Relaxed structures from a DFT study of the reaction N-H* + SiMe3Cl → N-SiMe3* + HCl (first ligand exchange) on β-Si3N4(0001) with 6.0 NH2 and 6.0 NH per nm²

They can include metastable forms and reference structures, such as a clean host or a free molecule. Learned potentials proposed many of the starting structures, and made any amorphous part.

A slab (C3H53N69Si46), relaxed in r2SCAN+rVV10 with the first 60 atoms held:
171
Lattice="13.1581 0 0 -6.5791 11.3953 0 0 0 27.5" pbc="T T F"
H 10.907 0.976 6
H 6.859 1.361 6
H 1.971 1.461 6
H 4.328 4.775 6
H 0.28 5.159 6
H 8.55 5.26 6
H -2.251 8.573 6
H 6.859 8.958 6
H 1.971 9.058 6
H 4.546 1.866 6.36
H -0.657 2.727 6.36
H 9.269 3.005 6.359
H -2.033 5.664 6.36
H 5.922 6.525 6.36
H 2.689 6.803 6.359
H 4.546 9.463 6.36
H -0.657 10.323 6.36
H -3.89 10.602 6.359
N 8.772 0 7.197
Si 10.487 0.212 7.197
Si 7.731 1.379 7.197
Si 1.52 2.207 7.197
N -0.203 2.392 7.197
N 4.609 2.426 7.197
N 8.752 2.779 7.197
N 2.193 3.798 7.197
Si 3.908 4.011 7.197
Si 1.152 5.177 7.197
Si 8.099 6.006 7.197
N -1.97 6.225 7.197
N 6.376 6.191 7.197
N 2.173 6.577 7.197
N -4.386 7.597 7.197
Si -2.672 7.809 7.197
Si 7.731 8.975 7.197
Si 1.52 9.804 7.197
N -0.203 9.989 7.197
N 4.609 10.023 7.197
N -4.406 10.375 7.197
N 4.386 0 8.649
N 10.985 1.02 8.649
N 1.97 1.372 8.649
N 6.783 1.406 8.649
Si 5.059 1.591 8.649
Si -1.152 2.42 8.649
Si 9.251 3.586 8.649
N -2.193 3.799 8.649
N 4.406 4.818 8.649
N 0.203 5.205 8.649
N 8.549 5.171 8.649
Si -1.52 5.389 8.649
Si 5.427 6.218 8.649
Si 2.672 7.384 8.649
N 4.386 7.597 8.649
N -2.173 8.617 8.649
N 1.97 8.969 8.649
N 6.782 9.003 8.649
Si 5.059 9.188 8.649
Si -1.152 10.017 8.649
Si -3.908 11.183 8.649
Si 10.493 0.2 10.102
Si 7.738 1.389 10.103
Si 1.506 2.208 10.101
N -0.218 2.393 10.093
N 4.618 2.413 10.094
N 8.76 2.791 10.094
N 2.193 3.799 10.133
Si 3.915 3.998 10.101
Si 1.159 5.189 10.101
Si 8.086 6.006 10.102
N -1.962 6.212 10.094
N 6.361 6.191 10.094
N 2.182 6.591 10.093
N -4.386 7.597 10.132
Si -2.665 7.798 10.102
Si 7.737 8.987 10.102
Si 1.505 9.801 10.108
N -0.219 9.989 10.094
N 4.616 10.009 10.095
N -4.4 10.389 10.093
N 2.193 11.393 10.135
N 4.383 0.001 11.643
N 10.993 1.001 11.554
N 1.952 1.375 11.555
N 6.796 1.421 11.558
Si 5.077 1.585 11.555
Si -1.163 2.409 11.553
Si 9.246 3.601 11.556
N -2.193 3.799 11.647
N 4.415 4.798 11.556
N 0.217 5.224 11.557
N 8.53 5.174 11.556
Si -1.505 5.387 11.557
Si 5.418 6.205 11.555
Si 2.671 7.401 11.551
N 4.388 7.597 11.648
N -2.167 8.6 11.555
N 1.942 8.969 11.57
N 6.793 9.019 11.557
Si 5.073 9.186 11.557
Si -1.164 10.008 11.555
Si -3.913 11.198 11.554
N -0.149 2.436 12.928
N 4.566 2.447 12.939
N 8.755 2.725 12.938
N 6.422 6.22 12.938
N -2.02 6.252 12.937
N 2.206 6.497 12.933
N -0.163 10.042 12.936
N 4.552 10.049 12.94
N -4.404 10.321 12.937
Si 10.475 0.234 13.022
Si 7.723 1.365 13.025
Si 1.541 2.206 13.018
Si 3.905 4.018 13.018
Si 1.148 5.151 13.016
Si 8.117 6.006 13.02
Si -2.684 7.826 13.017
Si 7.723 8.96 13.019
Si 1.528 9.813 13.042
N 8.773 0.003 13.2
N 2.2 3.794 13.186
N 8.77 7.597 13.183
H 4.15 1.814 13.622
H 9.517 2.674 13.615
H -0.489 3.116 13.607
H -2.436 5.619 13.62
H 2.999 6.384 13.568
H 6.083 6.898 13.619
H 4.147 9.414 13.625
H -3.644 10.271 13.615
H -0.51 10.718 13.615
H 1.881 7.898 14.14
N 10.943 1.164 14.396
N 6.723 1.301 14.434
N 2.096 1.371 14.424
N 4.343 4.93 14.419
N 0.146 5.097 14.421
N 8.678 5.175 14.426
N -2.244 8.736 14.415
N 1.991 8.883 14.411
N 6.717 8.897 14.427
H 11.923 1.391 14.482
H -1.266 8.953 14.538
H 1.791 0.417 14.55
H 6.058 2.049 14.571
H 8.375 4.22 14.557
H 5.321 5.138 14.559
H -0.521 5.844 14.551
H 6.064 9.657 14.551
H 10.555 0.859 15.275
H 7.219 1.084 15.287
H 2.029 1.899 15.283
H 3.892 4.645 15.277
H 0.629 4.874 15.279
H 8.617 5.706 15.283
H -2.664 8.426 15.28
H 7.219 8.702 15.283
Si 1.959 9.025 16.127
H 3.681 7.263 16.407
H -0.27 10.12 16.393
H 4.015 10.411 16.369
H 9.134 0.022 16.459
H 2.059 6.576 16.476
H -0.388 8.375 16.637
C 2.991 10.457 16.748
C 2.671 7.427 16.792
C 0.235 9.253 16.83
H 3.036 10.436 17.84
H 2.713 7.421 17.884
H 0.271 9.401 17.913

A slab (C3H53N69Si46), relaxed in r2SCAN+rVV10 with the first 60 atoms held:
171
Lattice="13.1581 0 0 -6.5791 11.3953 0 0 0 27.5" pbc="T T F"
H 10.907 0.976 6
H 6.859 1.361 6
H 1.971 1.461 6
H 4.328 4.775 6
H 0.28 5.159 6
H 8.55 5.26 6
H -2.251 8.573 6
H 6.859 8.958 6
H 1.971 9.058 6
H 4.546 1.866 6.36
H -0.657 2.727 6.36
H 9.269 3.005 6.359
H -2.033 5.664 6.36
H 5.922 6.525 6.36
H 2.689 6.803 6.359
H 4.546 9.463 6.36
H -0.657 10.323 6.36
H -3.89 10.602 6.359
N 8.772 0 7.197
Si 10.487 0.212 7.197
Si 7.731 1.379 7.197
Si 1.52 2.207 7.197
N -0.203 2.392 7.197
N 4.609 2.426 7.197
N 8.752 2.779 7.197
N 2.193 3.798 7.197
Si 3.908 4.011 7.197
Si 1.152 5.177 7.197
Si 8.099 6.006 7.197
N -1.97 6.225 7.197
N 6.376 6.191 7.197
N 2.173 6.577 7.197
N -4.386 7.597 7.197
Si -2.672 7.809 7.197
Si 7.731 8.975 7.197
Si 1.52 9.804 7.197
N -0.203 9.989 7.197
N 4.609 10.023 7.197
N -4.406 10.375 7.197
N 4.386 0 8.649
N 10.985 1.02 8.649
N 1.97 1.372 8.649
N 6.783 1.406 8.649
Si 5.059 1.591 8.649
Si -1.152 2.42 8.649
Si 9.251 3.586 8.649
N -2.193 3.799 8.649
N 4.406 4.818 8.649
N 0.203 5.205 8.649
N 8.549 5.171 8.649
Si -1.52 5.389 8.649
Si 5.427 6.218 8.649
Si 2.672 7.384 8.649
N 4.386 7.597 8.649
N -2.173 8.617 8.649
N 1.97 8.969 8.649
N 6.782 9.003 8.649
Si 5.059 9.188 8.649
Si -1.152 10.017 8.649
Si -3.908 11.183 8.649
Si 10.492 0.2 10.103
Si 7.739 1.389 10.102
Si 1.505 2.207 10.102
N -0.22 2.39 10.095
N 4.617 2.414 10.092
N 8.761 2.79 10.093
N 2.193 3.799 10.133
Si 3.914 3.998 10.1
Si 1.159 5.189 10.101
Si 8.086 6.006 10.102
N -1.962 6.211 10.094
N 6.361 6.191 10.094
N 2.181 6.592 10.094
N -4.386 7.597 10.131
Si -2.664 7.798 10.102
Si 7.738 8.987 10.101
Si 1.505 9.801 10.109
N -0.219 9.988 10.094
N 4.617 10.009 10.096
N -4.399 10.388 10.093
N 2.193 11.392 10.136
N 4.384 0.002 11.641
N 10.988 0.999 11.56
N 1.949 1.374 11.556
N 6.795 1.424 11.554
Si 5.076 1.586 11.552
Si -1.165 2.405 11.557
Si 9.247 3.6 11.554
N -2.192 3.796 11.647
N 4.412 4.801 11.555
N 0.215 5.219 11.555
N 8.533 5.174 11.554
Si -1.505 5.383 11.555
Si 5.418 6.206 11.556
Si 2.668 7.402 11.555
N -2.165 8.599 11.557
N 1.942 8.97 11.572
N 6.796 9.018 11.557
Si 5.076 9.185 11.557
Si -1.164 10.009 11.554
Si -3.912 11.198 11.554
N 4.387 7.597 11.652
N -0.158 2.418 12.938
N 4.553 2.448 12.93
N 8.756 2.723 12.934
N -2.016 6.248 12.936
N 6.425 6.22 12.937
N 2.198 6.497 12.933
N -0.164 10.04 12.935
N 4.555 10.05 12.94
N -4.399 10.32 12.936
Si 10.47 0.23 13.026
Si 7.718 1.368 13.022
Si 1.535 2.202 13.021
Si 3.895 4.018 13.013
Si 1.141 5.148 13.016
Si 8.121 6.006 13.019
Si -2.676 7.822 13.02
Si 7.731 8.958 13.017
Si 1.526 9.812 13.045
N 8.766 0.004 13.205
N 2.192 3.791 13.184
N -4.38 7.595 13.183
H 4.14 1.813 13.613
H 9.51 2.684 13.618
H -0.5 3.091 13.623
H -2.429 5.616 13.621
H 2.986 6.391 13.576
H 6.091 6.903 13.615
H 4.168 9.411 13.63
H -3.643 10.279 13.619
H -0.514 10.712 13.617
H 1.837 7.903 14.181
N 10.915 1.134 14.428
N 6.699 1.33 14.411
N 2.096 1.371 14.429
N 4.34 4.925 14.419
N 0.139 5.091 14.421
N 8.678 5.173 14.426
N -2.227 8.72 14.428
N 1.973 8.89 14.421
N 6.728 8.889 14.421
H 6.034 2.081 14.519
H 5.322 5.133 14.538
H -0.519 5.847 14.545
H 1.783 0.421 14.566
H 11.892 1.341 14.578
H 8.363 4.223 14.563
H -1.245 8.918 14.558
H 6.067 9.639 14.557
H 10.452 0.859 15.282
H 7.152 1.099 15.281
H 2.033 1.908 15.282
H 3.929 4.586 15.278
H 0.641 4.904 15.278
H 8.624 5.709 15.281
H -2.655 8.396 15.285
H 7.214 8.672 15.28
Si 2.213 9.086 16.115
H 4.58 8.337 16.17
H 4.492 10.098 16.164
H 8.467 0.126 16.492
H 1.988 6.662 16.539
H 0.328 10.678 16.513
C 4.028 9.193 16.567
H 0.432 7.467 16.749
C 1.377 10.609 16.812
C 1.505 7.559 16.937
H 4.161 9.211 17.653
H 1.415 10.585 17.904
H 1.661 7.57 18.019

A slab (C3H53N69Si46), relaxed in r2SCAN+rVV10 with the first 60 atoms held:
171
Lattice="13.1581 0 0 -6.5791 11.3953 0 0 0 27.5" pbc="T T F"
H 10.907 0.976 6
H 6.859 1.361 6
H 1.971 1.461 6
H 4.328 4.775 6
H 0.28 5.159 6
H 8.55 5.26 6
H -2.251 8.573 6
H 6.859 8.958 6
H 1.971 9.058 6
H 4.546 1.866 6.36
H -0.657 2.727 6.36
H 9.268 3.005 6.359
H -2.033 5.664 6.36
H 5.922 6.525 6.36
H 2.69 6.803 6.359
H 4.546 9.463 6.36
H -0.657 10.323 6.36
H -3.89 10.602 6.359
N 8.772 0 7.197
Si 10.487 0.212 7.197
Si 7.731 1.378 7.197
Si 1.52 2.207 7.197
N -0.203 2.392 7.197
N 4.609 2.426 7.197
N 8.752 2.779 7.197
N 2.193 3.798 7.197
Si 3.908 4.011 7.197
Si 1.152 5.177 7.197
Si 8.099 6.006 7.197
N -1.97 6.225 7.197
N 6.376 6.19 7.197
N 2.173 6.577 7.197
N -4.386 7.597 7.197
Si -2.672 7.809 7.197
Si 7.731 8.975 7.197
Si 1.52 9.804 7.197
N -0.203 9.989 7.197
N 4.609 10.023 7.197
N -4.406 10.375 7.197
N 4.386 0 8.649
N 10.985 1.02 8.649
N 1.97 1.372 8.649
N 6.782 1.406 8.649
Si 5.059 1.591 8.649
Si -1.152 2.42 8.649
Si 9.251 3.586 8.649
N -2.193 3.798 8.649
N 4.406 4.818 8.649
N 0.203 5.205 8.649
N 8.549 5.171 8.649
Si -1.52 5.39 8.649
Si 5.427 6.218 8.649
Si 2.672 7.384 8.649
N 4.386 7.597 8.649
N -2.173 8.617 8.649
N 1.97 8.969 8.649
N 6.782 9.003 8.649
Si 5.059 9.188 8.649
Si -1.152 10.017 8.649
Si -3.908 11.183 8.649
Si 10.492 0.2 10.103
Si 7.738 1.389 10.102
Si 1.505 2.207 10.102
N -0.22 2.39 10.096
N 4.617 2.414 10.093
N 8.761 2.79 10.093
N 2.193 3.799 10.132
Si 3.914 3.998 10.101
Si 1.159 5.189 10.101
Si 8.086 6.007 10.102
N -1.963 6.211 10.095
N 6.36 6.191 10.095
N 2.181 6.591 10.095
N -4.386 7.597 10.132
Si -2.664 7.798 10.103
Si 7.738 8.987 10.101
Si 1.505 9.801 10.109
N -0.219 9.988 10.094
N 4.617 10.009 10.096
N -4.399 10.388 10.093
N 2.192 11.393 10.136
N 4.384 0.002 11.641
N 10.988 0.999 11.56
N 1.949 1.374 11.556
N 6.795 1.424 11.555
Si 5.076 1.586 11.553
Si -1.165 2.405 11.558
Si 9.247 3.6 11.554
N -2.193 3.796 11.647
N 4.411 4.801 11.556
N 0.215 5.219 11.555
N 8.532 5.173 11.555
Si -1.506 5.383 11.555
Si 5.418 6.206 11.556
Si 2.668 7.402 11.555
N -2.165 8.599 11.557
N 1.942 8.971 11.572
N 6.796 9.018 11.557
Si 5.076 9.185 11.558
Si -1.164 10.009 11.555
Si -3.912 11.199 11.554
N 4.387 7.598 11.652
N -0.158 2.418 12.938
N 4.553 2.449 12.931
N 8.755 2.723 12.934
N -2.016 6.248 12.936
N 6.425 6.219 12.937
N 2.197 6.496 12.932
N -0.164 10.04 12.935
N 4.557 10.051 12.941
N -4.398 10.32 12.936
Si 10.47 0.23 13.027
Si 7.717 1.367 13.023
Si 1.535 2.202 13.021
Si 3.894 4.02 13.014
Si 1.141 5.148 13.016
Si 8.12 6.006 13.019
Si -2.676 7.822 13.02
Si 7.732 8.958 13.016
Si 1.526 9.812 13.045
N 8.767 0.003 13.206
N 2.192 3.791 13.184
N -4.38 7.595 13.182
H 4.141 1.814 13.614
H 9.51 2.685 13.619
H -0.5 3.091 13.624
H -2.43 5.616 13.621
H 2.983 6.393 13.577
H 6.089 6.902 13.617
H 4.173 9.411 13.632
H -3.642 10.277 13.618
H -0.514 10.711 13.617
H 1.832 7.902 14.18
N 10.916 1.136 14.428
N 6.697 1.328 14.411
N 2.095 1.37 14.428
N 4.335 4.928 14.422
N 0.139 5.092 14.422
N 8.678 5.173 14.427
N -2.227 8.72 14.428
N 1.971 8.888 14.421
N 6.731 8.888 14.422
H 6.033 2.079 14.52
H 5.317 5.133 14.545
H -0.521 5.847 14.545
H 1.787 0.417 14.56
H 11.893 1.34 14.578
H 8.363 4.223 14.565
H -1.245 8.918 14.557
H 6.074 9.641 14.564
H 10.452 0.862 15.282
H 7.145 1.089 15.282
H 2.029 1.903 15.284
H 3.921 4.587 15.278
H 0.641 4.906 15.279
H 8.625 5.709 15.281
H -2.655 8.397 15.285
H 7.219 8.666 15.278
Si 2.228 9.082 16.112
H 4.491 10.133 16.135
H 4.607 8.373 16.163
H 8.436 0.113 16.484
H 2.078 6.652 16.538
H 0.315 10.635 16.536
C 4.043 9.226 16.551
H 0.497 7.409 16.747
C 1.369 10.588 16.818
C 1.566 7.535 16.934
H 4.181 9.26 17.636
H 1.428 10.574 17.91
H 1.723 7.553 18.016

A slab (C3H53N69Si46), relaxed in r2SCAN+rVV10 with the first 60 atoms held:
171
Lattice="13.1581 0 0 -6.5791 11.3953 0 0 0 27.5" pbc="T T F"
H 10.907 0.976 6
H 6.859 1.361 6
H 1.971 1.461 6
H 4.328 4.775 6
H 0.28 5.159 6
H 8.55 5.26 6
H -2.251 8.573 6
H 6.859 8.958 6
H 1.971 9.058 6
H 4.546 1.866 6.36
H -0.657 2.727 6.36
H 9.269 3.005 6.359
H -2.033 5.664 6.36
H 5.922 6.525 6.36
H 2.689 6.803 6.359
H 4.546 9.463 6.36
H -0.657 10.323 6.36
H -3.89 10.602 6.359
N 8.772 0 7.197
Si 10.487 0.212 7.197
Si 7.731 1.379 7.197
Si 1.52 2.207 7.197
N -0.203 2.392 7.197
N 4.609 2.426 7.197
N 8.752 2.779 7.197
N 2.193 3.798 7.197
Si 3.908 4.011 7.197
Si 1.152 5.177 7.197
Si 8.099 6.006 7.197
N -1.97 6.225 7.197
N 6.376 6.191 7.197
N 2.173 6.577 7.197
N -4.386 7.597 7.197
Si -2.672 7.809 7.197
Si 7.731 8.975 7.197
Si 1.52 9.804 7.197
N -0.203 9.989 7.197
N 4.609 10.023 7.197
N -4.406 10.375 7.197
N 4.386 0 8.649
N 10.985 1.02 8.649
N 1.97 1.372 8.649
N 6.783 1.406 8.649
Si 5.059 1.591 8.649
Si -1.152 2.42 8.649
Si 9.251 3.586 8.649
N -2.193 3.799 8.649
N 4.406 4.818 8.649
N 0.203 5.205 8.649
N 8.549 5.171 8.649
Si -1.52 5.389 8.649
Si 5.427 6.218 8.649
Si 2.672 7.384 8.649
N 4.386 7.597 8.649
N -2.173 8.617 8.649
N 1.97 8.969 8.649
N 6.782 9.003 8.649
Si 5.059 9.188 8.649
Si -1.152 10.017 8.649
Si -3.908 11.183 8.649
Si 10.492 0.2 10.103
Si 7.738 1.389 10.102
Si 1.505 2.207 10.102
N -0.22 2.39 10.095
N 4.617 2.414 10.093
N 8.761 2.79 10.093
N 2.193 3.798 10.132
Si 3.914 3.998 10.101
Si 1.159 5.189 10.101
Si 8.086 6.007 10.102
N -1.962 6.211 10.094
N 6.361 6.19 10.094
N 2.181 6.592 10.094
N -4.385 7.597 10.132
Si -2.664 7.798 10.103
Si 7.738 8.987 10.101
Si 1.505 9.801 10.108
N -0.219 9.988 10.094
N 4.617 10.009 10.096
N -4.399 10.388 10.093
N 2.193 11.392 10.136
N 4.384 0.002 11.641
N 10.988 0.999 11.56
N 1.949 1.374 11.556
N 6.796 1.423 11.554
Si 5.076 1.586 11.552
Si -1.165 2.405 11.557
Si 9.246 3.6 11.554
N 10.965 3.796 11.647
N 4.412 4.801 11.555
N 0.215 5.218 11.554
N 8.532 5.174 11.555
Si -1.506 5.383 11.554
Si 5.418 6.206 11.556
Si 2.669 7.401 11.554
N -2.164 8.599 11.557
N 1.942 8.97 11.571
N 6.796 9.018 11.557
Si 5.077 9.186 11.558
Si -1.163 10.009 11.555
Si -3.911 11.198 11.553
N 4.388 7.598 11.652
N -0.158 2.418 12.938
N 4.555 2.449 12.932
N 8.755 2.723 12.934
N -2.017 6.247 12.935
N 6.425 6.219 12.937
N 2.198 6.496 12.932
N -0.163 10.04 12.935
N 4.556 10.051 12.94
N -4.398 10.32 12.936
Si 10.47 0.231 13.027
Si 7.718 1.367 13.023
Si 1.535 2.201 13.021
Si 3.895 4.019 13.014
Si 1.141 5.148 13.015
Si 8.12 6.006 13.019
Si -2.675 7.822 13.02
Si 7.732 8.958 13.017
Si 1.527 9.812 13.044
N 8.767 0.003 13.206
N 2.192 3.791 13.184
N -4.38 7.595 13.183
H 4.143 1.814 13.615
H 9.51 2.684 13.618
H -0.5 3.091 13.623
H -2.431 5.615 13.62
H 2.986 6.39 13.574
H 6.09 6.901 13.617
H 4.169 9.411 13.63
H -3.644 10.281 13.62
H -0.513 10.714 13.616
H 1.839 7.899 14.172
N 10.914 1.138 14.427
N 6.699 1.325 14.411
N 2.095 1.371 14.429
N 4.335 4.928 14.421
N 0.139 5.092 14.421
N 8.678 5.173 14.426
N -2.224 8.719 14.428
N 1.975 8.885 14.418
N 6.73 8.89 14.422
H 6.035 2.077 14.527
H 5.317 5.133 14.546
H -0.522 5.847 14.54
H -1.241 8.919 14.55
H 1.781 0.421 14.566
H 11.89 1.344 14.58
H 8.362 4.223 14.564
H 6.07 9.642 14.558
H 10.442 0.876 15.28
H 7.146 1.077 15.28
H 2.031 1.908 15.283
H 3.917 4.593 15.278
H 0.642 4.914 15.279
H 8.625 5.709 15.281
H -2.643 8.388 15.287
H 7.221 8.678 15.28
Si 2.222 9.074 16.11
H 4.465 10.169 16.121
H 4.614 8.413 16.19
H 8.384 0.09 16.535
H 2.134 6.638 16.502
H 0.275 10.591 16.513
C 4.032 9.264 16.556
H 0.535 7.351 16.733
C 1.32 10.55 16.827
C 1.602 7.5 16.916
H 4.163 9.324 17.64
H 1.344 10.507 17.919
H 1.766 7.505 17.996
